Relaxed structures from a DFT study of a Si dangling bond (backed by two C and one N) near the interface of nitrided SiO2 on 4H-SiC(11-20)

They can include metastable forms and reference structures, such as a clean host or a free molecule. Learned potentials proposed many of the starting structures, and made any amorphous part.

A periodic cell (C136H7N24O120Si214, charge -1), relaxed in HSE06:
501
Lattice="10.6618 10.0772 0 -10.6618 10.0772 0 0.2082 1.0451 27.3764" pbc="T T T"
Si -8.029 10.245 0.618
Si 2.632 10.246 0.618
C -7.94 12.207 0.583
C 2.722 12.207 0.583
Si 0.948 2.881 0.659
Si -0.711 5.387 0.696
Si -4.463 7.815 0.731
Si 6.198 7.814 0.731
C -4.36 9.689 0.719
C 6.302 9.689 0.72
Si -2.65 10.481 0.743
Si 8.012 10.481 0.744
Si 0.948 12.959 0.659
Si -0.711 15.464 0.698
Si 4.59 5.282 0.802
Si 0.939 7.842 0.789
Si -4.401 12.929 0.804
Si 6.261 12.929 0.805
Si 4.59 15.359 0.801
Si 0.939 17.919 0.789
N -4.452 4.602 0.918
N 0.873 4.642 0.87
N -6.033 7.033 0.927
N 4.629 7.033 0.927
N -0.646 7.134 0.917
N -9.656 9.603 0.87
N 1.006 9.603 0.871
N -2.817 12.227 0.93
N 7.845 12.227 0.931
N -4.452 14.679 0.918
N 0.873 14.719 0.87
N -0.646 17.212 0.918
C 0.038 2.126 2.147
C -1.729 4.666 2.135
C -7.043 9.656 2.14
C 3.619 9.656 2.14
C 0.038 12.203 2.146
C -1.729 14.743 2.135
Si 0.075 0.236 2.187
Si -1.753 2.775 2.192
C 3.58 4.639 2.236
Si -3.498 5.282 2.214
Si 1.817 5.271 2.219
C -3.453 7.169 2.165
C 1.878 7.151 2.232
C 7.208 7.169 2.165
Si -7.013 7.749 2.224
Si 3.649 7.749 2.224
Si -1.679 7.796 2.195
C -1.699 9.699 2.167
C 8.963 9.699 2.167
Si -5.287 10.338 2.216
Si 0.075 10.314 2.187
Si 5.375 10.338 2.216
Si -7.082 12.819 2.219
Si 3.579 12.819 2.219
Si -1.754 12.852 2.192
C 3.58 14.716 2.236
Si 1.817 15.348 2.219
Si -3.498 15.359 2.215
C 1.878 17.228 2.232
Si -1.679 17.873 2.196
C -5.319 12.22 2.261
C 5.342 12.22 2.262
Si 0.916 2.75 3.734
Si -0.841 5.281 3.735
Si -4.362 7.796 3.743
Si 6.3 7.796 3.743
C -9.724 9.684 3.75
C -4.375 9.688 3.738
C 0.938 9.685 3.75
C 6.286 9.688 3.738
Si -7.944 10.293 3.722
Si -2.593 10.324 3.744
Si 2.718 10.293 3.722
Si 8.068 10.324 3.744
C -7.972 12.192 3.737
C 2.69 12.192 3.737
Si 0.915 12.827 3.734
Si -0.841 15.358 3.736
C 0.933 4.642 3.758
C -4.378 4.658 3.769
Si 4.494 5.272 3.775
C -6.142 7.173 3.777
C -0.829 7.182 3.758
C 4.52 7.173 3.777
Si 0.959 7.792 3.764
C -2.6 12.226 3.76
C 8.061 12.226 3.76
Si -4.392 12.842 3.775
Si 6.27 12.842 3.775
C -4.378 14.736 3.77
C 0.933 14.72 3.758
Si 4.494 15.349 3.774
C -0.829 17.259 3.758
Si 0.959 17.868 3.764
Si 0.059 0.237 5.291
C 0.047 2.131 5.281
Si -1.725 2.76 5.297
C -1.724 4.649 5.277
C 3.603 4.638 5.296
Si -3.497 5.282 5.299
Si 1.827 5.271 5.293
C -3.484 7.175 5.28
C 1.844 7.168 5.292
C 7.178 7.175 5.281
Si -7.041 7.794 5.299
Si -1.711 7.799 5.293
Si 3.621 7.794 5.299
C -7.048 9.684 5.269
C -1.717 9.687 5.281
C 3.614 9.684 5.269
C 8.945 9.687 5.281
Si -5.268 10.315 5.281
Si 0.059 10.315 5.292
Si 5.393 10.314 5.28
C -5.283 12.209 5.294
C 0.047 12.208 5.281
C 5.378 12.209 5.294
Si -7.064 12.825 5.284
Si -1.725 12.837 5.298
Si 3.597 12.825 5.283
C -1.723 14.726 5.278
C 3.603 14.715 5.296
Si 1.826 15.348 5.294
Si -3.497 15.358 5.3
C 1.844 17.245 5.292
Si -1.711 17.875 5.293
Si 0.939 2.755 6.821
C -4.388 4.648 6.828
C 0.941 4.643 6.824
Si -0.831 5.279 6.82
Si 4.498 5.274 6.831
C -6.155 7.171 6.83
C -0.823 7.172 6.821
C 4.506 7.171 6.83
Si -4.38 7.798 6.817
Si 0.952 7.795 6.825
Si 6.282 7.796 6.818
C -9.715 9.683 6.828
C -4.384 9.685 6.814
C 0.947 9.684 6.828
C 6.277 9.685 6.814
Si -7.94 10.314 6.819
Si -2.607 10.319 6.823
Si 2.721 10.315 6.819
Si 8.053 10.318 6.822
C -7.948 12.208 6.822
C -2.615 12.213 6.828
C 2.714 12.208 6.822
C 8.045 12.212 6.829
Si -4.392 12.836 6.829
Si 0.938 12.831 6.823
Si 6.268 12.836 6.828
C -4.388 14.725 6.829
C 0.941 14.72 6.825
Si -0.832 15.355 6.823
Si 4.496 15.352 6.831
C -0.823 17.249 6.821
Si 0.952 17.871 6.825
C -3.487 7.173 8.343
C 1.843 7.17 8.35
C 7.174 7.172 8.343
Si 5.386 10.318 8.349
C 1.843 17.247 8.349
C 0.05 2.13 8.354
Si -1.726 2.756 8.366
C -1.723 4.644 8.353
C 3.607 4.645 8.36
Si -3.497 5.28 8.36
Si 1.832 5.276 8.359
Si -7.045 7.796 8.366
Si -1.713 7.797 8.355
Si 3.617 7.796 8.366
C -7.051 9.686 8.356
C -1.717 9.685 8.355
C 3.61 9.686 8.355
C 8.945 9.684 8.354
Si -5.273 10.319 8.351
Si 0.058 10.316 8.373
C -5.283 12.212 8.353
C 0.051 12.208 8.354
C 5.378 12.212 8.351
Si -7.057 12.833 8.366
Si -1.727 12.832 8.372
Si 3.601 12.833 8.367
C -1.722 14.722 8.355
C 3.606 14.722 8.359
Si -3.495 15.355 8.363
Si 1.829 15.352 8.362
Si -1.713 17.871 8.355
Si 0.058 20.391 8.371
Si 0.933 2.75 9.897
C -4.389 4.649 9.89
C 0.939 4.639 9.888
Si -0.836 5.273 9.893
Si 4.503 5.278 9.893
C -6.147 7.175 9.897
C -0.818 7.167 9.879
C 4.514 7.175 9.897
Si -4.372 7.801 9.879
Si 0.958 7.794 9.886
Si 6.29 7.797 9.881
C -9.713 9.681 9.915
C -4.381 9.687 9.874
C 0.948 9.682 9.916
C 6.279 9.686 9.872
Si -7.938 10.313 9.905
Si -2.603 10.323 9.899
Si 2.721 10.314 9.905
Si 8.055 10.316 9.893
C -7.951 12.209 9.906
C -2.616 12.213 9.901
C 2.709 12.209 9.905
C 8.041 12.21 9.9
Si -4.39 12.836 9.891
Si 0.926 12.827 9.905
Si 6.265 12.838 9.885
C -4.387 14.726 9.892
C 0.938 14.717 9.89
Si -0.84 15.345 9.903
Si 4.498 15.356 9.893
C -0.819 17.244 9.878
Si 0.957 17.867 9.886
C 0.04 2.125 11.427
C -1.738 4.636 11.432
C 3.621 4.654 11.424
Si -3.51 5.285 11.427
Si 1.838 5.265 11.417
C -3.479 7.178 11.4
C 1.856 7.169 11.399
C 7.183 7.18 11.401
Si -7.028 7.795 11.441
Si -1.693 7.801 11.414
Si 3.635 7.796 11.441
C -7.047 9.693 11.443
C -1.719 9.686 11.43
C 3.614 9.693 11.443
C 8.941 9.69 11.427
Si -5.259 10.324 11.408
Si 5.398 10.322 11.404
C -5.282 12.223 11.413
C 0.038 12.203 11.428
C 5.38 12.223 11.408
Si -7.063 12.839 11.449
C -1.738 14.715 11.437
C 3.617 14.731 11.423
Si 1.828 15.338 11.426
Si -3.505 15.356 11.434
C 1.856 17.248 11.399
Si -1.691 17.871 11.415
Si -1.742 2.743 11.45
Si 0.055 10.31 11.475
Si -1.75 12.815 11.488
Si 3.588 12.838 11.45
Si 0.056 20.382 11.468
Si -0.814 5.281 12.939
C -0.765 7.162 12.933
C -4.365 9.685 12.938
C 6.297 9.693 12.938
C -0.764 17.249 12.929
Si 0.892 2.717 12.992
C 0.932 4.619 12.956
Si 4.492 5.284 12.984
C -6.103 7.168 13.001
C 4.56 7.17 13.002
Si -4.338 7.797 12.958
Si 1 7.789 12.953
Si 6.327 7.794 12.961
Si -7.954 10.335 12.988
Si -2.587 10.316 13.002
Si 2.7 10.338 12.988
Si 8.074 10.297 12.994
C -7.997 12.219 13.023
C -2.638 12.196 13.021
C 2.663 12.221 13.017
C 8.018 12.202 13.022
Si -4.383 12.836 12.971
Si 0.864 12.787 13.014
Si 6.248 12.845 12.962
C -4.39 14.734 13.003
C 0.927 14.697 12.961
C 6.265 14.735 13
Si -0.83 15.344 12.965
Si 4.477 15.363 12.983
Si 0.997 17.862 12.951
C 0.953 9.668 13.065
C 0.954 19.754 13.063
N -3.328 7.132 14.245
N 2.021 7.099 14.21
N -5.442 12.21 14.231
N 5.22 12.217 14.233
N 2.019 17.181 14.21
N -0.089 2.003 14.3
N 3.491 4.621 14.289
N -1.645 9.564 14.32
N 9.014 9.582 14.325
N -0.066 12.062 14.299
N 3.487 14.701 14.292
N -3.331 17.224 14.251
Si -3.415 5.381 14.44
Si 1.887 5.368 14.382
Si -1.718 7.819 14.405
Si -5.313 10.454 14.351
Si 5.344 10.457 14.351
Si -7.012 12.947 14.449
Si 3.635 12.949 14.443
Si 1.872 15.446 14.388
Si -3.394 15.456 14.447
Si -1.717 17.89 14.405
Si -1.668 2.764 14.511
C -1.661 4.665 14.524
Si -7.075 7.821 14.459
Si 3.589 7.821 14.459
C -7.012 9.685 14.459
C 3.65 9.686 14.46
C -1.662 14.766 14.533
Si -0.064 20.407 14.545
Si -0.069 10.349 14.557
Si -1.752 12.748 14.783
H -7.52 10.041 15.364
H 3.139 10.042 15.364
O -4.338 10.09 15.573
O 6.333 10.125 15.576
O 0.92 5.156 15.699
O -1.017 7.107 15.716
O 0.916 15.252 15.709
O -1 17.219 15.721
O -4.193 4.942 15.788
H 8.419 12.348 15.78
O -4.226 15.051 15.776
Si -0.677 5.505 15.887
O -6.498 7.329 15.897
O 4.157 7.331 15.9
Si -0.692 15.595 15.88
O -7.511 12.608 15.982
O 3.156 12.601 15.979
O 0.434 9.89 16.079
O 0.437 19.998 16.073
O 4.149 4.692 17.109
O 4.157 14.759 17.103
Si -4.28 10.017 17.151
Si 6.373 10.015 17.155
Si -4.929 15.139 17.199
Si 5.735 15.132 17.201
O -1.106 5.074 17.389
Si -6.035 7.599 17.415
Si 4.62 7.596 17.418
Si -7.324 13.408 17.394
Si 3.336 13.401 17.39
O -1.113 15.2 17.397
O -5.538 9.118 17.619
O 5.113 9.123 17.613
O -2.916 9.327 17.601
O 7.742 9.331 17.599
O -4.835 6.565 17.748
Si 0.521 9.975 17.703
Si 0.526 20.055 17.704
O 5.822 6.571 17.758
O -4.277 11.479 17.775
O 6.403 11.486 17.773
O 0.409 1.444 18.134
O 1.904 3.578 18.072
O 0.421 11.517 18.137
O 1.91 13.657 18.071
O -4.26 14.087 18.217
O 6.406 14.08 18.221
O -8.728 9.416 18.267
O 1.932 9.413 18.271
O 3.418 7.333 18.463
O -6.443 12.602 18.497
O 4.221 12.591 18.489
O 3.424 17.411 18.461
O -0.601 9.167 18.566
O -0.603 19.248 18.554
Si -4.833 12.657 18.688
Si 5.825 12.653 18.693
Si 0.947 2.674 19.006
Si -0.787 5.033 18.967
Si -2.149 9.299 19.009
Si 8.512 9.295 19.007
Si 0.944 12.754 19.001
Si -0.787 15.119 18.964
O 0.438 6.039 19.321
Si -7.925 8.5 19.337
Si 2.732 8.499 19.338
O 0.443 16.119 19.33
O -0.347 3.546 19.418
O -0.347 13.629 19.407
O -2.767 8.042 19.813
O -2.764 18.116 19.811
O -2.043 5.507 19.883
O -2.41 10.603 19.945
O 8.251 10.601 19.941
O -2.036 15.584 19.899
O -6.734 9.312 20.063
O 3.927 9.306 20.065
O -4.356 12.436 20.202
O 6.302 12.429 20.205
O -8.867 12.271 20.293
O 1.793 12.282 20.294
O 1.788 7.894 20.509
O 1.791 17.978 20.508
Si 0.66 6.777 20.746
Si 0.663 16.86 20.75
Si -2.227 6.868 20.761
Si -2.222 16.947 20.767
Si -3.469 11.31 20.947
Si 7.192 11.303 20.949
O -0.76 7.388 21.238
O -0.756 17.477 21.24
O -4.535 10.183 21.445
O 6.126 10.176 21.443
Si -6.111 9.793 21.465
Si 4.547 9.792 21.466
O -6.939 11.119 21.834
O 3.725 11.125 21.825
Si -8.322 11.927 21.756
Si 2.34 11.932 21.752
O 1.03 5.704 21.908
O 1.034 15.792 21.916
O -3.195 6.619 22.023
O -3.19 16.707 22.03
O -2.624 12.065 22.11
O 8.037 12.059 22.111
O -6.347 8.605 22.536
O 4.309 8.61 22.541
O -9.494 11.069 22.485
O 1.172 11.069 22.484
O -8.001 13.246 22.643
O 2.662 13.248 22.644
O -0.991 4.124 22.664
O -0.985 14.203 22.668
Si -2.349 3.284 23.041
Si -2.346 13.365 23.04
O -3.663 14.314 22.952
O 6.994 14.307 22.953
Si 0.177 5.158 23.173
Si 0.18 15.239 23.177
Si -3.82 5.81 23.29
Si -3.819 15.892 23.292
O -5.354 6.327 23.552
O 5.308 6.33 23.551
Si -5.722 7.901 23.841
Si 4.938 7.903 23.843
O -0.474 6.368 23.993
O -0.475 16.447 23.998
O -4.27 8.541 24.073
O 6.39 8.545 24.074
Si -9.644 10.857 24.079
Si 1.019 10.859 24.077
Si 2.32 3.397 24.206
O 1.202 4.542 24.248
Si 2.321 13.476 24.206
O 1.207 14.624 24.252
O -0.529 10.738 24.45
O -8.765 9.599 24.538
O 1.897 9.601 24.538
O 10.132 10.736 24.453
O -2.097 12.862 24.566
O 8.566 12.861 24.566
O -2.967 5.998 24.664
O -2.969 16.079 24.668
O -9.011 12.144 24.828
O 1.649 12.146 24.828
O -3.102 10.523 25.03
O 7.559 10.524 25.034
Si -1.562 6.666 25.127
O -6.664 8.24 25.127
O 3.997 8.239 25.13
O -1.777 8.263 25.064
O -7.066 13.83 25.112
O 3.598 13.829 25.112
Si -1.563 16.745 25.13
O -1.778 18.343 25.067
Si -3.231 8.937 25.214
Si 7.429 8.938 25.216
Si -1.775 11.419 25.202
Si 8.887 11.418 25.204
Si -7.819 9.182 25.778
Si 2.842 9.183 25.778
O -1.125 6.133 26.592
O -3.756 8.407 26.639
O 6.904 8.406 26.639
O -7.276 10.495 26.628
O 3.385 10.495 26.628
Si -6.62 14.072 26.642
Si 4.042 14.072 26.643
O -1.127 16.21 26.595
H 0.419 3.619 26.797
O 1.886 8.378 26.805
O -1.505 11.412 26.788
O 9.158 11.413 26.79
H 0.42 13.697 26.797
O 1.887 18.454 26.805
O 4.114 5.62 26.869
O -5.07 13.552 26.852
O 5.592 13.552 26.852
O 4.115 15.697 26.869
H -4.691 11.079 27.205
H 5.971 11.079 27.206
